Relaxed point defects in SnGeO2F4 (P-1)

Each is one defect in a periodic cell, named by the atoms that it adds and removes. Nearby atoms may have rearranged, and its site needn't be the most stable one. Unless it was free, the lattice is the bulk crystal's, which may come from another functional.

One interstitial Sn atom (F32Ge8O16Sn9, charge +4), loosely relaxed in r2SCAN:
65
Lattice="1.0482 -5.3736 8.1372 -4.2538 3.5289 8.154 -5.2304 -9.063 -0.0471" pbc="T T T"
Sn -0.048 -0.04 0.05
Ge -4.754 -5.969 2.073
F -3.35 -7.022 2.436
F -0.664 -2.293 2.4
O -3.124 -2.722 2.887
F -4.33 -4.908 3.56
F -2.065 -0.48 3.674
Sn -4.662 -2.883 4.011
Sn 0.373 -2.555 4.148
Sn -2.147 1.431 4.125
F -4.611 -9.646 4.398
F -1.846 -5.249 4.602
O -3.687 -7.314 5.078
O -1.209 -2.767 5.185
F -6.126 -7.77 5.635
F -3.617 -3.325 5.697
Ge -4.365 -8.579 6.07
Ge -1.851 -4.104 6.124
Ge -7.147 -4.226 6.159
F -2.713 -9.425 6.441
F -2.821 -0.505 6.411
F -5.468 -4.992 6.482
F -0.138 -4.806 6.573
O -5.178 -9.912 6.855
O -2.593 -5.359 7.086
O -5.137 -0.911 7.24
O -7.867 -5.351 7.252
F -6.803 -2.897 7.33
F -4.292 -7.52 7.625
F -4.298 1.521 7.598
F -1.712 -2.91 7.67
Sn -1.582 -0.891 7.905
Sn -1.536 -9.842 8.102
Sn -4.202 -5.495 8.112
F -1.476 -7.824 8.516
F -6.826 -7.97 8.593
F -4.11 -3.377 8.567
F -4.178 -12.465 8.834
O -3.093 -10.108 9.153
O -5.784 -5.527 9.181
O -0.508 -5.457 9.378
F -5.482 -9.951 9.524
O -2.802 -1.159 9.502
F -8.267 -6.08 9.808
F -2.992 -5.944 9.778
F -5.557 -1.438 9.783
Ge -6.574 -6.77 10.109
Ge -1.338 -6.822 10.101
Ge -4.028 -2.393 10.089
F -4.952 -7.686 10.561
F -2.298 -3.155 10.709
Sn -6.666 -9.973 11.148
O -7.414 -8.088 11.119
O -4.748 -3.586 11.118
O -5.199 -11.705 11.172
F -6.407 -5.758 11.695
F -3.609 -1.084 11.78
Sn -6.272 -3.728 12.269
O -5.413 -9.024 12.695
F -3.873 -6.387 12.821
F -6.808 -10.967 12.92
O -2.809 -4.01 13.119
F -7.709 -8.671 13.759
F -5.174 -4.247 13.933
Ge -3.521 -5.068 14.272

One interstitial Sn atom (F32Ge8O16Sn9, charge +2), loosely relaxed in r2SCAN:
65
Lattice="1.0482 -5.3736 8.1372 -4.2538 3.5289 8.154 -5.2304 -9.063 -0.0471" pbc="T T T"
Ge -4.92 -6.106 2.024
F -3.271 -6.854 2.399
F -0.812 -2.254 2.49
O -3.403 -2.623 2.864
O -5.789 -7.267 2.967
F -4.854 -4.739 3.43
F -2.273 -0.269 3.559
Sn 0.486 -2.705 4.095
Sn -4.77 -2.729 4.271
F -4.732 -9.729 4.537
F -2.034 -5.146 4.559
O -3.683 -7.297 5.006
O -1.097 -2.767 5.188
F -6.2 -7.794 5.58
F -3.519 -3.144 5.787
Ge -4.513 -8.524 5.909
Ge -1.827 -4.053 6.134
F -5.459 -4.916 6.428
F -0.188 -4.929 6.464
F -2.749 -0.393 6.452
F -2.79 -9.344 6.556
O -7.921 -5.488 7.016
O -5.132 -0.968 6.959
O -2.673 -5.233 7.089
O -5.16 -9.597 7.191
F -4.478 -7.129 7.296
F -6.905 -3.157 7.684
F -1.609 -2.892 7.682
F -4.348 1.436 7.66
Sn -6.71 -1.166 8.009
Sn -4.309 -5.235 8.124
Sn -1.656 -0.896 8.103
F -4.134 -12.509 8.592
F -1.553 -8.051 8.611
F -4.19 -3.259 8.574
F -6.698 -7.949 8.709
O -2.989 -10.309 9.129
Sn -4.01 -8.486 9.121
O -0.608 -5.583 9.144
O -5.868 -5.517 9.229
O -3.182 -0.957 9.267
F -5.504 -10.469 9.657
F -3.061 -5.905 9.688
F -8.375 -5.971 9.762
F -5.64 -1.441 9.768
Ge -6.716 -6.696 10.223
Ge -1.361 -6.748 10.197
Ge -3.96 -2.231 10.195
F -2.275 -3.08 10.52
F -5.049 -7.394 10.926
O -7.45 -8.024 11.116
O -4.716 -3.542 11.092
F -6.548 -5.621 11.753
F -3.811 -1.182 11.769
Sn -6.273 -3.631 12.217
Sn -1.142 -3.586 12.173
F -6.249 -10.637 12.625
F -3.585 -6.066 12.661
O -2.709 -3.673 13.275
O -5.387 -8.241 13.35
F -7.804 -8.723 13.855
F -5.13 -4.197 13.865
Ge -6.139 -9.584 14.208
Ge -3.425 -4.967 14.206
Sn -3.254 -1.912 16.249

One interstitial Sn atom (F32Ge8O16Sn9, charge +3, atomic moments summing to 0.9 μB), loosely relaxed in r2SCAN:
65
Lattice="1.0482 -5.3736 8.1372 -4.2538 3.5289 8.154 -5.2304 -9.063 -0.0471" pbc="T T T"
Ge -4.915 -6.119 2.05
F -3.27 -6.841 2.422
F -0.892 -2.276 2.469
O -3.527 -2.635 2.734
O -5.783 -7.294 2.98
F -4.82 -4.77 3.456
F -2.307 -0.301 3.547
Sn 0.468 -2.705 4.07
Sn -4.794 -2.748 4.269
F -4.739 -9.731 4.582
F -2.037 -5.141 4.56
O -3.64 -7.285 5.084
O -1.114 -2.737 5.165
F -6.136 -7.776 5.638
F -3.523 -3.119 5.755
Ge -4.461 -8.549 5.93
Ge -1.827 -4.028 6.117
Ge -4.462 0.388 6.075
F -5.474 -4.951 6.416
F -0.2 -4.913 6.444
F -2.77 -9.438 6.51
F -2.708 -0.379 6.469
O -7.94 -5.493 7.013
O -5.088 -0.999 6.961
O -2.685 -5.169 7.097
O -5.092 -9.503 7.328
F -4.254 -7.171 7.504
F -6.918 -3.176 7.682
F -1.566 -2.842 7.672
F -4.382 1.435 7.659
Sn -6.683 -1.203 7.98
Sn 0.971 -5.431 8.074
Sn -4.327 -5.167 8.117
Sn -1.655 -0.873 8.139
F -1.709 -8.068 8.529
F -4.144 -12.49 8.614
F -4.173 -3.209 8.573
F -6.672 -7.919 8.694
O -2.989 -10.29 9.134
Sn -3.948 -8.524 9.135
O -0.65 -5.582 9.106
O -5.873 -5.497 9.224
O -3.174 -0.925 9.309
F -5.457 -10.374 9.713
F -3.112 -5.937 9.659
F -8.412 -5.941 9.754
F -5.645 -1.427 9.752
Ge -6.76 -6.665 10.185
Ge -1.396 -6.724 10.174
Ge -3.949 -2.219 10.214
F -2.259 -3.062 10.546
F -5.055 -7.574 10.766
O -7.475 -7.988 11.096
O -4.717 -3.539 11.082
F -6.5 -5.637 11.738
F -3.822 -1.18 11.789
Sn -6.253 -3.634 12.233
Sn -1.122 -3.602 12.199
F -6.243 -10.65 12.619
F -3.601 -6.1 12.642
O -5.413 -8.244 13.341
O -2.7 -3.701 13.273
F -7.823 -8.736 13.832
F -5.12 -4.232 13.868
Ge -6.166 -9.597 14.19

F in place of one Ge atom (F33Ge7O16Sn8, charge +1, atomic moments summing to 1.7 μB), loosely relaxed in r2SCAN:
64
Lattice="1.0482 -5.3736 8.1372 -4.2538 3.5289 8.154 -5.2304 -9.063 -0.0471" pbc="T T T"
Ge -4.883 -5.939 2.014
F -3.107 -6.709 2.396
F -0.676 -2.156 2.551
O -3.195 -2.651 2.916
O -5.601 -7.208 2.984
F -4.75 -4.81 3.541
F -2.214 -0.291 3.559
Sn -2.163 -7.265 4.116
Sn 0.321 -2.758 4.235
F -4.538 -9.873 4.519
F -1.939 -5.277 4.517
O -3.81 -7.376 5.037
O -1.312 -2.688 5.26
F -6.183 -7.949 5.598
F -3.647 -3.385 5.666
Ge -4.465 -8.592 6.119
Ge -1.923 -4.067 6.114
F -5.49 -5.035 6.414
F -2.757 -9.276 6.513
F -0.171 -4.702 6.533
F -2.862 -0.467 6.848
O -5.362 -0.906 6.889
O -5.162 -9.904 7.038
O -7.929 -5.382 7.008
O -2.551 -5.4 7.017
F -6.947 -2.99 7.527
F -4.354 -7.358 7.555
F -4.382 1.516 7.632
F -1.776 -2.855 7.796
Sn -4.182 -5.274 8.047
Sn 1.012 -5.358 8.095
Sn -6.701 -9.995 8.169
Sn -6.801 -0.984 8.184
F -4.233 -3.358 8.27
F -6.655 -7.851 8.432
F -4.057 -12.442 8.617
F -1.534 -7.807 8.562
O -3.162 -10.063 9.144
O -5.753 -5.391 9.189
O -0.502 -5.489 9.252
F -8.22 -6.158 9.685
F -3.029 -5.93 9.695
F -5.58 -1.03 9.681
F -5.577 -10.46 9.787
Ge -6.502 -6.76 9.933
O -2.716 -0.358 9.969
Ge -1.362 -6.75 10.127
F -5.035 -7.724 10.459
F -2.09 -3.185 10.532
F -4.518 -2.804 10.616
O -7.586 -8.372 10.686
O -4.657 -4.038 11.184
F -6.522 -5.917 11.591
Sn -1.047 -3.63 12.099
F -3.698 -1.109 12.124
Sn -3.7 -8.158 12.167
F -3.6 -6.143 12.636
F -6.214 -10.717 12.671
O -5.376 -8.316 13.082
O -2.618 -3.821 13.278
F -7.725 -8.567 13.783
F -5.121 -4.088 13.799
Ge -6.071 -9.522 14.174
Ge -3.457 -5.007 14.237

F in place of one Ge atom (F33Ge7O16Sn8, charge -1), loosely relaxed in r2SCAN:
64
Lattice="1.0482 -5.3736 8.1372 -4.2538 3.5289 8.154 -5.2304 -9.063 -0.0471" pbc="T T T"
Ge -4.909 -5.944 2.05
F -3.168 -6.722 2.436
F -0.68 -2.113 2.488
O -3.186 -2.623 2.908
O -5.65 -7.186 3.019
F -2.216 -0.281 3.55
F -4.741 -4.782 3.568
Sn 0.431 -2.829 4.059
F -1.949 -5.296 4.546
F -4.563 -9.932 4.555
O -3.745 -7.457 5.049
O -1.177 -2.767 5.161
F -6.153 -7.937 5.579
F -3.584 -3.317 5.616
Ge -4.482 -8.635 6.124
Ge -1.883 -4.047 6.094
Ge -4.485 0.383 6.146
F -5.48 -5.032 6.39
F -2.778 -9.369 6.544
F -0.155 -4.762 6.529
F -2.852 -0.496 6.782
O -7.917 -5.364 7.007
O -2.579 -5.338 7.021
O -5.331 -0.893 6.963
O -5.231 -9.867 7.114
F -4.286 -7.358 7.538
F -6.964 -2.984 7.537
F -1.748 -2.822 7.719
F -4.362 1.518 7.701
Sn 1.03 -5.357 8.102
Sn -4.213 -5.269 8.075
F -4.253 -3.34 8.156
Sn -6.808 -0.985 8.212
Sn -6.788 -9.939 8.266
F -6.587 -7.785 8.375
F -4.072 -12.444 8.627
F -1.563 -7.798 8.551
O -3.174 -10.08 9.168
O -5.78 -5.454 9.186
O -0.53 -5.471 9.21
F -8.251 -6.072 9.672
F -3.025 -5.911 9.702
O -2.877 -0.173 9.72
F -5.583 -10.462 9.838
F -5.656 -0.991 9.751
Ge -6.547 -6.809 9.956
Ge -1.358 -6.727 10.112
F -4.965 -7.7 10.472
F -2.144 -3.244 10.517
F -4.714 -2.91 10.505
O -7.466 -8.355 10.682
O -4.636 -4.065 11.348
F -6.563 -5.992 11.614
F -3.644 -1.198 12.049
Sn -3.699 -8.125 12.147
Sn -1.108 -3.612 12.104
Sn -6.351 -3.777 12.276
F -6.207 -10.686 12.66
F -3.594 -6.128 12.677
O -5.335 -8.287 13.13
O -2.553 -3.797 13.395
F -7.709 -8.608 13.737
F -5.112 -4.105 13.93
Ge -6.064 -9.516 14.168

F in place of one Ge atom (F33Ge7O16Sn8, charge -3), loosely relaxed in r2SCAN:
64
Lattice="1.0482 -5.3736 8.1372 -4.2538 3.5289 8.154 -5.2304 -9.063 -0.0471" pbc="T T T"
Sn -2.556 -4.512 0.07
F -3.231 -6.681 2.429
F -0.673 -2.126 2.448
O -3.169 -2.602 2.944
O -5.644 -7.151 3.051
F -4.747 -4.743 3.553
F -2.169 -0.279 3.571
Sn -2.147 -7.249 4.114
F -1.942 -5.259 4.501
F -4.618 -9.851 4.631
O -3.753 -7.413 5.142
O -1.067 -2.853 5.089
F -6.196 -7.844 5.608
F -3.522 -3.288 5.606
Ge -4.541 -8.653 6.13
Ge -1.824 -4.076 6.088
Ge -4.48 0.378 6.088
F -5.474 -5.051 6.411
F -2.874 -0.523 6.377
F -0.136 -4.886 6.532
F -2.835 -9.387 6.578
O -2.621 -5.39 6.942
O -5.368 -0.858 6.945
O -7.886 -5.387 7.032
O -5.365 -9.83 7.133
F -4.346 -7.406 7.608
F -6.936 -3.007 7.62
F -1.66 -2.994 7.595
F -4.323 1.512 7.66
Sn -9.467 -5.542 8.101
Sn -4.211 -5.35 8.085
F -4.263 -3.432 8.187
Sn -1.756 -0.922 8.252
F -4.103 -12.456 8.616
F -6.734 -7.815 8.557
F -1.552 -7.798 8.564
O -3.223 -10.072 9.111
O -5.778 -5.535 9.22
O -0.522 -5.49 9.2
O -3.316 -0.853 9.236
F -8.266 -5.943 9.75
F -2.991 -5.922 9.702
F -5.597 -10.478 9.836
F -5.887 -1.023 9.9
Ge -6.577 -6.81 10.111
Ge -1.318 -6.736 10.142
Ge -3.94 -11.275 10.151
F -2.056 -3.397 10.448
F -4.882 -7.653 10.536
F -4.444 -2.761 10.576
O -7.331 -8.048 11.086
O -4.74 -3.98 11.233
F -6.463 -5.747 11.735
Sn -1.116 -3.583 12.114
Sn -3.689 -8.112 12.172
F -3.483 -1.218 12.169
Sn -3.7 0.693 12.159
F -3.656 -6.098 12.622
F -6.163 -10.656 12.686
O -5.267 -8.266 13.247
O -2.644 -3.732 13.308
F -7.684 -8.6 13.872
F -5.134 -4.104 13.893
Ge -6.06 -9.503 14.213

F in place of one Ge atom (F33Ge7O16Sn8, charge -2, atomic moments summing to 0.8 μB), loosely relaxed in r2SCAN:
64
Lattice="1.0482 -5.3736 8.1372 -4.2538 3.5289 8.154 -5.2304 -9.063 -0.0471" pbc="T T T"
Sn -2.572 -4.497 0.058
Ge -4.96 -5.91 2.021
F -3.204 -6.684 2.422
F -0.695 -2.117 2.467
O -3.185 -2.607 2.935
O -5.653 -7.152 3.032
F -4.763 -4.755 3.555
F -2.196 -0.27 3.573
Sn -2.114 -7.29 4.093
F -1.937 -5.289 4.515
F -4.592 -9.85 4.592
O -3.73 -7.405 5.101
O -1.103 -2.821 5.12
F -6.17 -7.875 5.599
F -3.548 -3.296 5.613
Ge -4.501 -8.631 6.102
Ge -1.851 -4.08 6.071
Ge -4.478 0.386 6.116
F -5.482 -5.023 6.418
F -0.157 -4.84 6.547
F -2.84 -0.521 6.538
F -2.794 -9.37 6.552
O -7.91 -5.366 7.027
O -2.625 -5.362 6.977
O -5.304 -0.857 7.016
O -5.267 -9.868 7.083
F -4.341 -7.404 7.574
F -6.948 -2.982 7.601
F -1.724 -2.922 7.632
F -4.323 1.52 7.688
Sn -4.182 -14.426 8.09
Sn -4.23 -5.333 8.095
F -4.268 -3.408 8.233
Sn -1.622 -0.939 8.203
F -6.711 -7.903 8.509
F -4.102 -12.434 8.615
F -1.561 -7.789 8.56
O -3.217 -10.055 9.136
O -5.813 -5.575 9.19
O -0.538 -5.472 9.209
O -3.163 -0.765 9.399
F -8.272 -5.969 9.73
F -3.017 -5.922 9.707
F -5.613 -10.48 9.787
F -5.791 -1.001 9.827
Ge -6.6 -6.851 10.093
Ge -1.336 -6.728 10.141
F -4.925 -7.685 10.526
F -2.097 -3.337 10.476
F -4.552 -2.773 10.609
O -7.435 -8.158 10.93
O -4.699 -4.041 11.232
F -6.484 -5.827 11.706
Sn -1.113 -3.583 12.113
Sn -3.703 -8.118 12.164
F -3.546 -1.195 12.154
Sn -3.724 0.72 12.188
F -6.182 -10.658 12.682
F -3.626 -6.111 12.673
O -5.296 -8.259 13.217
O -2.602 -3.754 13.351
F -7.696 -8.575 13.845
F -5.119 -4.12 13.898
Ge -6.071 -9.494 14.206

F in place of one Sn atom (F33Ge8O16Sn7, charge +1, atomic moments summing to 1.7 μB), loosely relaxed in r2SCAN:
64
Lattice="1.0482 -5.3736 8.1372 -4.2538 3.5289 8.154 -5.2304 -9.063 -0.0471" pbc="T T T"
Sn -2.56 -4.424 -0.001
Ge -2.267 -1.47 2.092
F -3.352 -6.642 2.444
F -0.653 -2.125 2.415
O -3.239 -2.691 2.846
O -5.814 -7.119 2.93
F -4.983 -4.702 3.469
F -2.215 -0.276 3.525
Sn -2.097 -7.193 4.022
F -2.138 -5.154 4.415
Sn 0.558 -2.98 4.472
F -4.46 -9.923 4.642
O -1.276 -2.639 4.957
O -3.699 -7.383 5.089
F -6.14 -7.859 5.609
F -3.563 -3.237 5.646
Ge -4.448 -8.655 6.035
F -0.106 -4.583 5.985
Ge -1.841 -4.003 5.957
Ge -4.466 0.443 6.147
Ge -6.853 -4.068 6.205
F -5.185 -4.951 6.287
F -2.791 -0.504 6.43
F -2.763 -9.371 6.528
O -2.409 -5.343 6.951
O -5.321 -0.881 6.957
O -5.226 -9.816 7.088
F -1.677 -2.925 7.541
F -4.364 -7.391 7.606
F -4.109 1.388 7.584
F -6.732 -2.979 7.706
O -7.157 -5.352 7.751
Sn -4.04 -5.444 7.953
Sn -1.647 -0.937 8.108
F 0.325 -5.509 8.49
F -4.141 -3.515 8.523
F -4.053 -12.224 8.587
F -1.355 -7.736 8.585
O -6.13 -5.566 8.576
F -6.814 -8.009 8.832
O -3.123 -9.885 9.203
O -3.248 -1.109 9.151
O -0.771 -5.247 9.266
F -5.658 -10.413 9.711
F -3.094 -5.925 9.656
F -5.657 -1.437 9.766
Ge -3.962 -11.243 10.041
F -8.181 -6.071 10.003
Ge -3.999 -2.341 10.14
Ge -6.867 -7.09 10.447
F -5.062 -7.471 10.506
F -2.317 -3.143 10.541
O -4.869 -3.655 10.928
O -7.391 -8.419 11.43
F -6.347 -5.745 11.64
F -3.868 -1.319 11.699
Sn -3.708 -8.068 12.149
Sn -1.099 -3.617 12.201
F -3.586 -6.114 12.648
F -6.268 -10.761 13.146
O -5.278 -8.214 13.232
O -2.726 -3.753 13.159
F -5.133 -4.122 13.774
F -7.545 -8.857 14.193

F in place of one Sn atom (F33Ge8O16Sn7, charge -1, atomic moments summing to 1.7 μB), loosely relaxed in r2SCAN:
64
Lattice="1.0482 -5.3736 8.1372 -4.2538 3.5289 8.154 -5.2304 -9.063 -0.0471" pbc="T T T"
Ge -2.416 -1.46 2.096
F -3.314 -6.689 2.447
F -0.713 -2.073 2.385
O -5.794 -7.144 2.948
O -3.185 -2.704 3.011
F -4.921 -4.777 3.53
F -2.197 -0.242 3.512
F -4.6 -9.714 4.535
F -2.143 -5.191 4.493
O -1.126 -2.752 5.027
O -3.671 -7.335 5.134
F -6.136 -7.771 5.661
F -3.528 -3.293 5.669
Ge -1.778 -4.077 6.038
Ge -4.446 -8.594 6.072
F -0.231 -4.913 6.202
Ge -4.467 0.367 6.169
F -2.789 -0.571 6.441
F -2.782 -9.425 6.487
F -5.414 -4.961 6.478
O -5.23 -9.835 7.022
O -5.339 -0.965 6.973
O -7.849 -5.447 7.116
O -2.58 -5.289 7.099
F -4.252 -7.466 7.623
F -1.654 -2.914 7.575
F -6.946 -3.045 7.672
F -4.164 1.243 7.661
Sn -4.217 -5.447 8.107
Sn -6.859 -0.997 8.129
Sn -1.605 -0.913 8.12
F 0.325 -5.618 8.461
F -4.138 -12.251 8.585
F -6.736 -7.994 8.64
F -1.413 -7.784 8.633
F -4.13 -3.439 8.621
O -5.827 -5.604 9.136
O -3.191 -1.067 9.193
O -3.096 -9.927 9.252
O -0.72 -5.261 9.26
F -5.627 -10.404 9.721
F -2.972 -5.932 9.767
F -5.635 -1.447 9.756
Ge -3.944 -11.291 10.039
F -8.209 -5.958 9.957
Ge -6.672 -6.791 10.156
Ge -3.97 -2.294 10.161
F -4.918 -7.598 10.594
F -2.285 -3.12 10.578
O -4.756 -3.544 11.102
O -7.325 -8.12 11.163
F -6.32 -5.69 11.734
F -3.831 -1.153 11.682
Sn -6.315 -12.641 12.188
Sn -8.94 -8.207 12.189
Sn -3.742 -8.163 12.213
Sn -6.334 -3.682 12.203
F -6.32 -10.648 12.722
F -3.577 -6.167 12.698
O -5.33 -8.263 13.288
O -2.675 -3.792 13.253
F -5.12 -4.189 13.818
F -7.767 -8.74 13.862
Ge -6.091 -9.495 14.257

F in place of one Sn atom (F33Ge8O16Sn7, charge -3), loosely relaxed in r2SCAN:
64
Lattice="1.0482 -5.3736 8.1372 -4.2538 3.5289 8.154 -5.2304 -9.063 -0.0471" pbc="T T T"
Sn -2.638 -4.548 0.039
Ge -2.375 -1.323 2.158
F -0.688 -2.142 2.403
F -3.369 -6.78 2.541
O -3.176 -2.669 2.939
O -5.914 -7.002 3.232
F -4.849 -4.746 3.616
F -2.193 -0.255 3.588
Sn -4.716 -11.703 4.008
Sn -2.077 -7.204 4.109
F -2.141 -5.174 4.462
F -4.579 -9.7 4.559
O -1.128 -2.728 5.049
O -3.663 -7.344 5.205
F -3.489 -3.241 5.643
F -6.136 -7.88 5.784
Ge -1.765 -4.071 6.047
Ge -4.451 -8.618 6.116
F -0.203 -4.874 6.151
Ge -4.454 0.322 6.174
O -7.596 -5.728 6.257
F -2.792 -0.686 6.419
F -2.78 -9.452 6.522
F -5.283 -4.79 6.533
O -2.582 -5.305 7.029
O -5.346 -0.953 7.047
O -5.201 -9.883 7.074
F -7.087 -3.116 7.601
F -1.648 -2.928 7.601
F -3.915 1.178 7.61
F -4.23 -7.494 7.674
Sn -4.166 -5.446 8.101
Sn -1.623 -0.919 8.121
F 0.258 -5.914 8.372
F -6.694 -7.998 8.631
F -1.451 -7.901 8.644
F -4.064 -3.444 8.668
F -4.192 -12.428 8.764
O -5.774 -5.588 9.14
O -3.2 -1.06 9.213
O -3.13 -10.074 9.311
O -0.693 -5.355 9.258
F -5.638 -10.427 9.694
F -3.052 -5.904 9.799
F -5.646 -1.532 9.757
F -8.186 -5.894 9.874
Ge -6.673 -6.745 10.126
Ge -4.025 -11.388 10.156
Ge -3.924 -2.321 10.206
F -4.94 -7.621 10.587
F -2.303 -3.044 10.698
O -7.373 -8.036 11.122
O -4.791 -3.542 11.123
F -6.335 -5.67 11.74
F -3.894 -1.12 11.686
F -6.435 -10.164 12.145
Sn -3.703 -8.144 12.175
Sn -6.368 -12.155 12.61
F -3.641 -6.196 12.716
O -2.78 -3.946 13.099
O -5.266 -8.163 13.303
F -7.778 -8.621 13.837
F -5.148 -4.201 13.884
Ge -6.095 -9.456 14.112

F in place of one Sn atom (F33Ge8O16Sn7, charge -2, atomic moments summing to 0.8 μB), loosely relaxed in r2SCAN:
64
Lattice="1.0482 -5.3736 8.1372 -4.2538 3.5289 8.154 -5.2304 -9.063 -0.0471" pbc="T T T"
Sn -2.604 -4.513 -0.017
Ge -2.389 -1.397 2.069
F -3.294 -6.707 2.437
F -0.698 -2.126 2.41
O -5.749 -7.094 3.027
O -3.177 -2.647 2.983
F -4.893 -4.736 3.538
F -2.206 -0.252 3.619
Sn -4.706 -11.738 4.023
Sn -7.348 -7.282 4.038
Sn -2.079 -7.204 4.051
F -2.152 -5.179 4.446
F -4.599 -9.714 4.539
O -1.131 -2.755 5.045
O -3.665 -7.34 5.141
F -6.135 -7.776 5.691
F -3.53 -3.262 5.655
Ge -1.778 -4.097 6.039
Ge -4.448 -8.596 6.076
F -0.232 -4.928 6.142
Ge -4.456 0.381 6.175
F -2.783 -0.587 6.438
F -2.781 -9.427 6.484
F -5.396 -4.944 6.472
O -5.223 -9.847 7.025
O -2.623 -5.303 7.035
O -5.343 -0.948 6.967
O -7.815 -5.444 7.093
F -4.254 -7.484 7.63
F -1.659 -2.929 7.587
F -6.948 -3.024 7.665
F -4.105 1.228 7.666
Sn -4.205 -5.452 8.109
Sn -1.602 -0.93 8.119
F 0.283 -5.675 8.477
F -4.156 -12.245 8.593
F -6.731 -8.009 8.636
F -1.419 -7.831 8.621
F -4.142 -3.433 8.615
O -5.835 -5.609 9.105
O -3.189 -1.073 9.19
O -3.092 -9.943 9.269
O -0.766 -5.291 9.336
F -5.636 -10.397 9.731
F -3.071 -5.938 9.788
F -5.63 -1.456 9.758
F -8.199 -5.946 9.97
Ge -3.949 -11.305 10.054
Ge -6.673 -6.788 10.148
Ge -3.966 -2.304 10.159
F -4.935 -7.606 10.592
F -2.288 -3.125 10.57
O -4.756 -3.551 11.102
O -7.334 -8.111 11.16
F -6.307 -5.685 11.732
F -3.827 -1.161 11.675
Sn -3.726 -8.138 12.202
F -6.338 -10.635 12.685
F -3.595 -6.145 12.696
O -5.32 -8.256 13.277
O -2.662 -3.779 13.255
F -7.77 -8.723 13.847
F -5.115 -4.172 13.819
Ge -6.083 -9.492 14.236

O in place of one F atom (F31Ge8O17Sn8, charge -1), loosely relaxed in r2SCAN:
64
Lattice="1.0482 -5.3736 8.1372 -4.2538 3.5289 8.154 -5.2304 -9.063 -0.0471" pbc="T T T"
Ge -4.984 -5.923 2.006
F -3.302 -6.742 2.399
F -0.694 -2.195 2.438
O -5.759 -7.177 2.96
O -3.144 -2.645 2.988
F -4.812 -4.791 3.556
F -2.202 -0.258 3.574
Sn -4.74 -2.775 4.059
F -2.03 -5.199 4.532
F -4.62 -9.782 4.575
O -3.692 -7.368 5.074
O -1.063 -2.832 5.153
F -6.157 -7.784 5.638
F -3.526 -3.248 5.674
Ge -4.468 -8.564 6.099
Ge -7.108 -4.165 6.079
Ge -1.841 -4.088 6.101
Ge -4.5 0.376 6.106
F -2.784 -9.388 6.522
F -5.457 -4.997 6.463
F -0.145 -4.917 6.501
F -2.826 -0.462 6.511
O -7.895 -5.413 7.035
O -2.624 -5.354 7.018
O -5.245 -9.809 7.067
O -5.285 -0.872 7.052
F -4.324 -7.373 7.577
F -6.986 -3.016 7.614
F -1.598 -2.947 7.646
F -4.323 1.502 7.661
Sn -6.862 -1.015 8.146
Sn -4.211 -5.283 8.16
Sn -1.617 -0.932 8.161
Sn -4.252 3.521 8.158
O -4.155 -3.364 8.519
F -4.109 -12.431 8.596
F -6.765 -7.968 8.605
F -1.488 -7.898 8.621
O -3.161 -10.042 9.192
O -5.816 -5.598 9.211
O -0.548 -5.512 9.205
O -3.157 -1.002 9.303
F -5.607 -10.474 9.746
F -8.287 -6.018 9.745
F -2.997 -5.958 9.768
F -5.676 -1.438 9.778
Ge -4.002 -2.413 10.002
Ge -6.582 -6.843 10.152
Ge -1.333 -6.762 10.161
F -4.897 -7.684 10.566
F -2.266 -3.16 10.577
O -7.354 -8.081 11.118
O -4.73 -3.545 11.163
F -6.409 -5.71 11.714
F -3.82 -1.173 11.709
Sn -6.333 -3.687 12.195
Sn -1.094 -3.611 12.192
Sn -3.733 0.789 12.206
F -6.239 -10.663 12.664
F -3.619 -6.128 12.692
O -5.286 -8.277 13.264
O -2.66 -3.747 13.304
F -7.74 -8.719 13.803
F -5.127 -4.167 13.846

O in place of one Ge atom (F32Ge7O17Sn8, charge +2, atomic moments summing to 1.7 μB), loosely relaxed in r2SCAN:
64
Lattice="1.0482 -5.3736 8.1372 -4.2538 3.5289 8.154 -5.2304 -9.063 -0.0471" pbc="T T T"
Ge -4.879 -5.872 1.974
F -3.183 -6.724 2.334
F -0.708 -2.234 2.546
O -3.23 -2.66 2.918
O -5.569 -7.243 3.03
F -4.755 -4.852 3.53
F -2.199 -0.316 3.614
Sn -2.218 -7.172 4.085
Sn -4.754 -2.773 4.063
Sn -2.157 1.692 4.109
Sn 0.302 -2.832 4.229
F -1.987 -5.243 4.446
F -4.518 -9.926 4.496
O -3.945 -7.415 4.902
O -1.315 -2.676 5.264
F -6.216 -7.985 5.633
F -3.659 -3.335 5.703
Ge -4.452 -8.66 6.071
Ge -1.939 -3.966 6.227
F -2.75 -9.266 6.449
F -5.502 -5.055 6.369
F -0.191 -4.656 6.593
O -2.564 -5.413 6.948
O -5.364 -0.911 6.927
F -2.874 -0.471 6.864
O -5.161 -9.945 7.019
O -7.932 -5.394 7.03
F -4.317 -7.405 7.479
F -6.981 -2.99 7.534
F -4.439 1.504 7.658
F -1.783 -2.837 7.832
Sn -4.2 -5.333 7.999
Sn 1.008 -5.386 8.098
Sn -6.687 -9.929 8.172
F -4.209 -3.415 8.216
Sn -6.807 -0.995 8.197
F -6.633 -7.834 8.451
F -1.5 -7.826 8.59
F -4.127 -12.443 8.708
O -3.213 -9.997 9.085
O -5.755 -5.386 9.133
O -0.47 -5.49 9.322
F -8.227 -6.176 9.726
F -3.021 -5.93 9.669
F -5.567 -10.491 9.818
F -5.713 -1.259 9.771
Ge -6.493 -6.702 9.942
O -2.709 -0.379 9.968
Ge -1.372 -6.76 10.151
F -5.07 -7.685 10.51
F -1.887 -3.314 10.519
O -4.165 -2.813 10.49
O -7.612 -8.409 10.69
O -4.643 -3.76 11.117
F -6.478 -5.745 11.571
F -3.718 -1.183 12.15
F -6.206 -10.761 12.67
F -3.607 -6.134 12.659
O -5.397 -8.341 13.079
O -2.695 -3.784 13.338
F -5.188 -4.139 13.698
F -7.736 -8.602 13.776
Ge -6.086 -9.532 14.193
Ge -3.497 -5.013 14.245
